Relaxed structures: P2/c MgWO4(010) on P3221 SiO2(10-11)

3 cells of MgWO4(010) on 2 of SiO2(10-11), with [001] along [1-210]; the film is strained by −0.6% and −2.2% in the plane and +1.6% along its normal. The learned potential PET-MAD placed the film on the substrate, for up to three pairs of terminations. DFT then relaxed up to 6 Å on each side of the interface, with the rest of the substrate held and the rest of the film rigid, and the same atoms of each slab alone.

The interface (24 Mg, 168 O, 36 Si and 24 W atoms), relaxed in r2SCAN+rVV10:
252
Lattice="4.874 0 0 0 13.6808 0 0 0 56" pbc="T T F"
O 3.217 0.142 7.231
O 0.78 6.982 7.231
O 3.18 5.485 7.378
O 0.743 12.325 7.378
Si 2.142 6.693 7.841
Si 4.579 13.533 7.841
O 1.702 3.316 7.963
O 4.139 10.157 7.963
Si 2.88 4.304 8.421
Si 0.443 11.144 8.421
O 0.51 1.047 8.575
O 2.947 7.887 8.575
Si 0.67 2.579 8.968
O 4.133 3.442 8.985
Si 3.107 9.419 8.968
O 1.696 10.282 8.985
O 1.983 5.482 9.42
O 4.42 12.323 9.42
O 1.455 2.608 10.418
O 3.892 9.449 10.418
O 3.413 0.697 10.789
Si 1.172 5.924 10.81
O 0.976 7.538 10.789
Si 3.609 12.764 10.81
O 4.59 5.261 11.011
O 2.153 12.101 11.011
Si 2.519 1.904 11.428
Si 0.082 8.745 11.428
O 3.544 3.045 12.007
O 2.13 5.372 11.986
O 1.107 9.886 12.007
O 4.567 12.213 11.986
Si 3.569 4.657 12.133
Si 1.132 11.497 12.133
O 1.675 1.264 12.643
O 4.112 8.105 12.643
O 4.112 5.041 13.602
O 1.675 11.881 13.602
Si 1.132 1.648 14.112
Si 3.569 8.488 14.112
O 1.107 3.26 14.238
O 3.544 10.1 14.238
O 4.529 1.033 14.307
O 2.092 7.874 14.307
Si 0.173 4.455 14.783
Si 2.61 11.295 14.783
O 2.092 1.036 15.26
O 1.107 5.65 15.328
O 4.529 7.876 15.26
O 3.544 12.49 15.328
Si 3.569 0.421 15.455
Si 1.132 7.262 15.455
O 4.112 3.869 15.965
O 1.675 10.709 15.965
O 4.112 0.805 16.923
O 1.675 7.645 16.923
Si 3.569 4.253 17.433
Si 1.132 11.093 17.433
O 2.092 3.638 17.628
O 3.544 5.864 17.56
O 4.529 10.478 17.628
O 1.107 12.705 17.56
Si 0.173 0.219 18.105
Si 2.61 7.059 18.105
O 1.107 1.414 18.65
O 4.529 3.641 18.582
O 3.544 8.255 18.65
O 2.092 10.481 18.582
Si 1.132 3.026 18.777
Si 3.569 9.866 18.777
O 1.675 6.474 19.287
O 4.112 13.314 19.287
O 1.675 3.41 20.245
O 4.112 10.25 20.245
Si 1.086 6.842 20.736
O 4.47 6.228 20.826
Si 3.645 13.677 20.796
O 3.559 1.615 20.855
O 1.065 8.449 20.927
O 2.23 12.98 21.117
Si 2.636 2.814 21.402
Si 0.122 9.648 21.451
O 2.04 6.194 21.869
O 4.669 13.167 21.932
O 3.556 4.016 21.958
Si 3.547 5.638 22.018
O 1.051 10.819 22.062
Si 1.194 12.429 22.235
O 1.746 2.197 22.607
O 3.972 9.038 22.554
O 4.186 6.112 23.412
O 1.645 12.761 23.757
Si 3.434 9.458 24.012
Si 1.199 2.596 24.061
O 3.58 11.072 24.102
O 0.981 4.174 24.16
O 4.701 1.757 24.296
O 1.956 8.825 24.31
Si 4.825 5.327 24.689
Si 2.574 12.089 24.932
O 2.217 2.073 25.219
O 4.326 8.715 25.151
O 0.994 6.501 25.308
Si 0.937 8.131 25.346
Si 3.65 1.363 25.412
O 3.698 4.708 25.595
O 3.336 13.451 25.612
O 1.923 11.187 26.039
O 4.096 1.839 26.967
O 1.233 8.5 26.96
Mg 2.637 5.274 27.086
O 0.987 4.112 27.161
O 4.146 6.573 27.32
O 4.35 10.903 27.291
O 0.882 13.342 27.274
Mg 2.6 10.018 27.434
Mg 2.528 0.557 27.736
W 0.112 3.047 28.208
W 0.233 12.083 28.327
W 0.22 7.567 28.358
O 3.471 4.035 28.613
O 1.607 1.991 28.702
O 1.737 6.525 28.709
O 3.601 8.663 28.777
O 3.562 13.092 28.845
O 1.752 11.088 28.871
O 4.058 1.98 29.848
O 0.983 3.998 29.866
O 1.139 8.617 29.926
O 4.229 6.587 29.957
O 1.147 13.163 30.004
O 4.196 11.127 30.054
W 2.555 3.011 30.325
W 2.666 7.594 30.37
W 2.653 12.117 30.463
Mg 0.159 0.722 31.223
Mg 0.192 5.282 31.25
Mg 0.217 9.861 31.28
O 3.328 4.191 31.424
O 1.845 1.875 31.492
O 1.903 6.405 31.472
O 3.383 8.724 31.539
O 1.9 10.942 31.59
O 3.364 13.334 31.581
O 4.337 1.846 32.918
O 0.912 4.179 32.918
O 4.337 6.406 32.918
O 0.912 8.739 32.918
O 4.337 10.966 32.918
O 0.912 13.299 32.918
Mg 2.623 0.735 33.186
Mg 2.623 5.296 33.186
Mg 2.623 9.856 33.186
W 0.185 3.014 34.062
W 0.185 7.574 34.062
W 0.185 12.134 34.062
O 1.73 1.999 34.494
O 3.515 4.028 34.489
O 1.73 6.559 34.494
O 3.515 8.588 34.489
O 1.73 11.12 34.494
O 3.515 13.149 34.489
O 4.168 2.001 35.703
O 1.078 4.029 35.703
O 4.168 6.562 35.703
O 1.078 8.589 35.703
O 4.168 11.122 35.703
O 1.078 13.149 35.703
W 2.622 3.013 36.132
W 2.622 7.574 36.132
W 2.622 12.134 36.132
Mg 0.186 0.735 37.008
Mg 0.186 5.295 37.008
Mg 0.186 9.855 37.008
O 1.901 1.847 37.277
O 3.348 4.179 37.275
O 1.901 6.407 37.277
O 3.348 8.739 37.275
O 1.901 10.967 37.277
O 3.348 13.3 37.275
O 4.337 1.846 38.658
O 0.912 4.179 38.659
O 4.337 6.406 38.658
O 0.912 8.739 38.659
O 4.337 10.966 38.658
O 0.912 13.299 38.659
Mg 2.623 0.735 38.926
Mg 2.623 5.296 38.926
Mg 2.623 9.856 38.926
W 0.185 3.014 39.802
W 0.185 7.574 39.802
W 0.185 12.134 39.802
O 1.73 1.999 40.234
O 3.515 4.028 40.23
O 1.73 6.559 40.234
O 3.515 8.588 40.23
O 1.73 11.12 40.234
O 3.515 13.149 40.23
O 4.168 2.001 41.443
O 1.078 4.029 41.443
O 4.168 6.562 41.443
O 1.078 8.589 41.443
O 4.168 11.122 41.443
O 1.078 13.149 41.443
W 2.622 3.013 41.873
W 2.622 7.574 41.873
W 2.622 12.134 41.873
Mg 0.186 0.735 42.748
Mg 0.186 5.295 42.748
Mg 0.186 9.855 42.748
O 1.901 1.847 43.017
O 3.348 4.179 43.015
O 1.901 6.407 43.017
O 3.348 8.739 43.015
O 1.901 10.967 43.017
O 3.348 13.3 43.015
O 4.316 1.84 44.392
O 0.932 4.184 44.393
O 4.316 6.4 44.392
O 0.932 8.745 44.393
O 4.316 10.96 44.392
O 0.932 13.305 44.393
Mg 2.623 0.735 44.688
Mg 2.623 5.295 44.688
Mg 2.623 9.855 44.688
W 0.186 3.013 45.512
W 0.186 7.573 45.512
W 0.186 12.134 45.512
O 1.693 1.993 45.991
O 3.548 4.03 45.987
O 1.693 6.553 45.991
O 3.548 8.59 45.987
O 1.693 11.114 45.991
O 3.548 13.15 45.987
O 4.114 1.99 47.166
O 1.128 4.036 47.166
O 4.114 6.55 47.166
O 1.128 8.596 47.166
O 4.114 11.11 47.166
O 1.128 13.157 47.166
W 2.622 3.014 47.695
W 2.622 7.575 47.695
W 2.622 12.135 47.695
Mg 0.186 0.735 48.264
Mg 0.186 5.295 48.264
Mg 0.186 9.855 48.264
O 1.741 1.913 48.779
O 3.507 4.115 48.776
O 1.741 6.473 48.779
O 3.507 8.675 48.776
O 1.741 11.033 48.779
O 3.507 13.235 48.776

The strained slab of P2/c MgWO4(010) alone (24 Mg, 96 O and 24 W atoms), relaxed in r2SCAN+rVV10:
144
Lattice="4.874 0 0 0 13.6808 0 0 0 35.84" pbc="T T F"
O 4.201 1.927 7.108
O 1.075 4.132 7.108
O 4.201 6.487 7.108
O 1.075 8.693 7.108
O 4.201 11.047 7.108
O 1.075 13.253 7.108
Mg 2.638 0.749 7.602
Mg 2.638 5.31 7.602
Mg 2.638 9.87 7.602
W 0.202 3.029 8.196
W 0.202 7.59 8.196
W 0.202 12.15 8.196
O 1.7 2.003 8.713
O 3.577 4.056 8.713
O 1.7 6.563 8.713
O 3.577 8.616 8.713
O 1.7 11.123 8.713
O 3.577 13.177 8.713
O 4.158 2.015 9.895
O 1.119 4.045 9.895
O 4.159 6.575 9.895
O 1.119 8.605 9.895
O 4.158 11.136 9.895
O 1.119 13.165 9.895
W 2.639 3.03 10.361
W 2.639 7.591 10.361
W 2.639 12.151 10.361
Mg 0.202 0.75 11.196
Mg 0.202 5.31 11.196
Mg 0.202 9.871 11.196
O 1.897 1.857 11.483
O 3.382 4.203 11.482
O 1.897 6.418 11.483
O 3.382 8.763 11.482
O 1.897 10.978 11.483
O 3.382 13.324 11.482
O 4.353 1.863 12.871
O 0.928 4.196 12.871
O 4.353 6.423 12.871
O 0.928 8.756 12.871
O 4.353 10.983 12.871
O 0.928 13.316 12.871
Mg 2.639 0.752 13.139
Mg 2.639 5.313 13.139
Mg 2.639 9.873 13.139
W 0.201 3.031 14.014
W 0.201 7.591 14.014
W 0.201 12.152 14.014
O 1.746 2.016 14.446
O 3.531 4.045 14.442
O 1.746 6.577 14.446
O 3.531 8.606 14.442
O 1.746 11.137 14.446
O 3.531 13.166 14.442
O 4.184 2.018 15.655
O 1.093 4.046 15.656
O 4.184 6.579 15.655
O 1.093 8.606 15.656
O 4.184 11.139 15.655
O 1.093 13.166 15.656
W 2.638 3.03 16.085
W 2.638 7.591 16.085
W 2.638 12.151 16.085
Mg 0.202 0.752 16.961
Mg 0.202 5.312 16.961
Mg 0.202 9.872 16.961
O 1.916 1.864 17.23
O 3.364 4.196 17.228
O 1.916 6.424 17.23
O 3.364 8.756 17.228
O 1.916 10.985 17.23
O 3.364 13.317 17.228
O 4.353 1.863 18.611
O 0.928 4.196 18.611
O 4.353 6.423 18.611
O 0.928 8.756 18.611
O 4.353 10.983 18.611
O 0.928 13.316 18.611
Mg 2.639 0.752 18.879
Mg 2.639 5.313 18.879
Mg 2.639 9.873 18.879
W 0.201 3.031 19.755
W 0.201 7.591 19.755
W 0.201 12.152 19.755
O 1.746 2.016 20.187
O 3.531 4.045 20.183
O 1.746 6.577 20.187
O 3.531 8.606 20.183
O 1.746 11.137 20.187
O 3.531 13.166 20.183
O 4.184 2.018 21.396
O 1.093 4.046 21.396
O 4.184 6.579 21.396
O 1.093 8.606 21.396
O 4.184 11.139 21.396
O 1.093 13.166 21.396
W 2.638 3.03 21.825
W 2.638 7.591 21.825
W 2.638 12.151 21.825
Mg 0.202 0.752 22.701
Mg 0.202 5.312 22.701
Mg 0.202 9.872 22.701
O 1.916 1.864 22.97
O 3.364 4.196 22.968
O 1.916 6.424 22.97
O 3.364 8.756 22.968
O 1.916 10.985 22.97
O 3.364 13.317 22.968
O 4.332 1.857 24.345
O 0.948 4.202 24.346
O 4.332 6.417 24.345
O 0.948 8.762 24.346
O 4.332 10.977 24.345
O 0.948 13.322 24.346
Mg 2.638 0.752 24.641
Mg 2.638 5.312 24.641
Mg 2.638 9.873 24.641
W 0.201 3.03 25.465
W 0.201 7.59 25.465
W 0.201 12.151 25.465
O 1.709 2.01 25.944
O 3.563 4.047 25.94
O 1.709 6.57 25.944
O 3.563 8.607 25.94
O 1.709 11.131 25.944
O 3.563 13.167 25.94
O 4.13 2.007 27.118
O 1.143 4.053 27.119
O 4.13 6.567 27.118
O 1.143 8.613 27.119
O 4.13 11.127 27.118
O 1.143 13.174 27.119
W 2.638 3.031 27.648
W 2.638 7.592 27.648
W 2.638 12.152 27.648
Mg 0.201 0.752 28.217
Mg 0.201 5.312 28.217
Mg 0.201 9.872 28.217
O 1.756 1.93 28.732
O 3.523 4.132 28.729
O 1.756 6.49 28.732
O 3.523 8.692 28.729
O 1.756 11.051 28.732
O 3.523 13.252 28.729

The interface (24 Mg, 168 O, 36 Si and 24 W atoms), relaxed in r2SCAN+rVV10:
252
Lattice="4.874 0 0 0 13.6808 0 0 0 57.6" pbc="T T F"
O 4.256 2.595 6.951
O 1.819 9.435 6.951
Si 3.633 3.105 8.245
Si 1.196 9.945 8.245
O 3.651 4.836 8.444
O 1.214 11.677 8.444
O 2.072 2.795 8.632
O 4.509 9.635 8.632
Si 3.029 5.871 9.407
Si 0.592 12.712 9.407
O 1.151 0.482 9.503
O 3.588 7.322 9.503
O 4.458 2.668 9.64
O 2.021 9.509 9.64
Si 1.095 2.146 9.694
Si 3.532 8.986 9.694
O 1.733 5.514 10.249
O 4.17 12.354 10.249
O 1.631 2.411 11.201
O 4.068 9.251 11.201
Si 1.123 5.906 11.723
Si 3.56 12.747 11.723
O 3.544 0.659 11.826
O 4.487 5.304 11.818
O 1.107 7.499 11.826
O 2.05 12.145 11.818
Si 2.595 1.862 12.352
Si 0.158 8.702 12.352
O 2.075 5.252 12.839
O 4.512 12.092 12.839
O 3.544 3.045 12.898
O 1.107 9.886 12.898
Si 3.569 4.657 13.024
Si 1.132 11.497 13.024
O 1.675 1.264 13.534
O 4.112 8.105 13.534
O 4.112 5.041 14.492
O 1.675 11.881 14.492
Si 1.132 1.648 15.002
Si 3.569 8.488 15.002
O 1.107 3.26 15.129
O 3.544 10.1 15.129
O 4.529 1.033 15.198
O 2.092 7.874 15.198
Si 0.173 4.455 15.674
Si 2.61 11.295 15.674
O 2.092 1.036 16.151
O 1.107 5.65 16.219
O 4.529 7.876 16.151
O 3.544 12.49 16.219
Si 3.569 0.421 16.346
Si 1.132 7.262 16.346
O 4.112 3.869 16.856
O 1.675 10.709 16.856
O 4.112 0.805 17.814
O 1.675 7.645 17.814
Si 3.569 4.253 18.324
Si 1.132 11.093 18.324
O 2.092 3.638 18.519
O 3.544 5.864 18.451
O 4.529 10.478 18.519
O 1.107 12.705 18.451
Si 0.173 0.219 18.996
Si 2.61 7.059 18.996
O 1.107 1.414 19.541
O 4.529 3.641 19.472
O 3.544 8.255 19.541
O 2.092 10.481 19.472
Si 1.132 3.026 19.667
Si 3.569 9.866 19.667
O 1.675 6.474 20.177
O 4.112 13.314 20.177
O 1.675 3.41 21.136
O 4.112 10.25 21.136
Si 3.699 13.672 21.721
O 3.552 1.606 21.797
Si 1.411 6.777 21.761
O 0.89 8.293 21.79
O 2.282 13.074 22.159
Si 2.541 2.755 22.324
Si 0.18 9.642 22.319
O 0.366 5.764 22.471
O 2.798 6.507 22.545
O 1.308 10.763 22.607
O 4.718 13.035 22.797
O 3.432 3.923 22.977
Si 1.239 12.286 23.089
Si 3.827 5.468 23.197
O 1.408 2.194 23.319
O 4.185 9.458 23.619
O 2.081 8.44 24.3
O 4.132 1.492 24.677
O 1.45 12.316 24.725
Si 0.717 2.209 24.767
O 3.931 5.617 24.831
Si 3.411 9.172 25.043
O 0.748 3.721 25.365
Si 1.311 7.9 25.623
O 3.381 10.756 25.594
O 1.648 1.3 25.697
O 1.384 6.268 25.777
O 4.633 8.283 25.757
Si 0.224 5.151 25.856
Si 3.222 1.203 26.006
Si 2.374 11.923 25.983
O 3.242 13.245 26.468
O 2.375 8.707 26.561
O 3.74 2.177 27.109
O 4.688 5.065 27.517
O 1.662 11.559 27.505
O 4.844 9.398 28.1
O 0.275 0.189 28.219
O 1.405 2.762 28.175
O 1.489 7.144 28.238
Mg 3.191 8.264 28.247
Mg 3.222 3.529 28.332
Mg 3.398 13.069 28.492
W 0.847 10.609 28.956
W 0.666 5.908 29.097
W 0.769 1.536 29.241
O 2.2 4.906 29.507
O 3.99 6.924 29.51
O 2.329 9.575 29.471
O 4.203 11.576 29.473
O 2.368 0.508 29.668
O 4.103 2.486 29.78
O 1.718 11.587 30.631
O 4.656 4.919 30.71
O 4.772 9.56 30.72
O 1.547 6.905 30.787
O 4.715 0.387 30.89
O 1.652 2.416 30.921
W 3.113 5.952 31.192
W 3.228 10.512 31.153
W 3.196 1.382 31.333
Mg 0.696 3.675 32.111
Mg 0.718 8.251 32.064
Mg 0.769 12.774 32.075
O 2.417 4.783 32.34
O 3.883 7.13 32.294
O 2.44 9.357 32.265
O 3.924 11.678 32.308
O 2.429 0.186 32.427
O 3.912 2.585 32.458
O 0.006 0.225 33.756
O 1.455 2.558 33.756
O 0.006 4.786 33.756
O 1.455 7.119 33.756
O 0.006 9.346 33.756
O 1.455 11.679 33.756
Mg 3.165 3.675 34.024
Mg 3.165 8.236 34.024
Mg 3.165 12.796 34.024
W 0.728 1.394 34.899
W 0.728 5.954 34.899
W 0.728 10.514 34.899
O 2.273 0.379 35.331
O 4.058 2.408 35.327
O 2.273 4.939 35.331
O 4.058 6.968 35.327
O 2.273 9.499 35.331
O 4.058 11.528 35.327
O 4.711 0.381 36.54
O 1.62 2.408 36.541
O 4.711 4.941 36.54
O 1.62 6.969 36.541
O 4.711 9.502 36.54
O 1.62 11.529 36.541
W 3.164 1.393 36.97
W 3.164 5.953 36.97
W 3.164 10.513 36.97
Mg 0.729 3.674 37.846
Mg 0.729 8.235 37.846
Mg 0.729 12.795 37.846
O 2.443 0.226 38.114
O 3.891 2.559 38.113
O 2.443 4.787 38.114
O 3.891 7.119 38.113
O 2.443 9.347 38.114
O 3.891 11.679 38.113
O 0.006 0.225 39.496
O 1.455 2.558 39.496
O 0.006 4.786 39.496
O 1.455 7.119 39.496
O 0.006 9.346 39.496
O 1.455 11.679 39.496
Mg 3.165 3.675 39.764
Mg 3.165 8.236 39.764
Mg 3.165 12.796 39.764
W 0.728 1.394 40.64
W 0.728 5.954 40.64
W 0.728 10.514 40.64
O 2.273 0.379 41.072
O 4.058 2.408 41.067
O 2.273 4.939 41.072
O 4.058 6.968 41.067
O 2.273 9.499 41.072
O 4.058 11.528 41.067
O 4.711 0.381 42.28
O 1.62 2.408 42.281
O 4.711 4.941 42.28
O 1.62 6.969 42.281
O 4.711 9.502 42.28
O 1.62 11.529 42.281
W 3.164 1.393 42.71
W 3.164 5.953 42.71
W 3.164 10.513 42.71
Mg 0.729 3.674 43.586
Mg 0.729 8.235 43.586
Mg 0.729 12.795 43.586
O 2.443 0.226 43.855
O 3.891 2.559 43.853
O 2.443 4.787 43.855
O 3.891 7.119 43.853
O 2.443 9.347 43.855
O 3.891 11.679 43.853
O 4.858 0.219 45.23
O 1.475 2.564 45.231
O 4.858 4.78 45.23
O 1.475 7.124 45.231
O 4.858 9.34 45.23
O 1.475 11.685 45.231
Mg 3.165 3.675 45.526
Mg 3.165 8.235 45.526
Mg 3.165 12.795 45.526
W 0.728 1.393 46.35
W 0.728 5.953 46.35
W 0.728 10.513 46.35
O 2.236 0.373 46.828
O 4.09 2.409 46.825
O 2.236 4.933 46.828
O 4.09 6.97 46.825
O 2.236 9.493 46.828
O 4.09 11.53 46.825
O 4.656 0.369 48.003
O 1.67 2.416 48.004
O 4.656 4.929 48.003
O 1.67 6.976 48.004
O 4.656 9.49 48.003
O 1.67 11.536 48.004
W 3.164 1.394 48.532
W 3.164 5.954 48.532
W 3.164 10.515 48.532
Mg 0.728 3.675 49.101
Mg 0.728 8.235 49.101
Mg 0.728 12.795 49.101
O 2.283 0.293 49.616
O 4.05 2.494 49.614
O 2.283 4.853 49.616
O 4.05 7.055 49.614
O 2.283 9.413 49.616
O 4.05 11.615 49.614
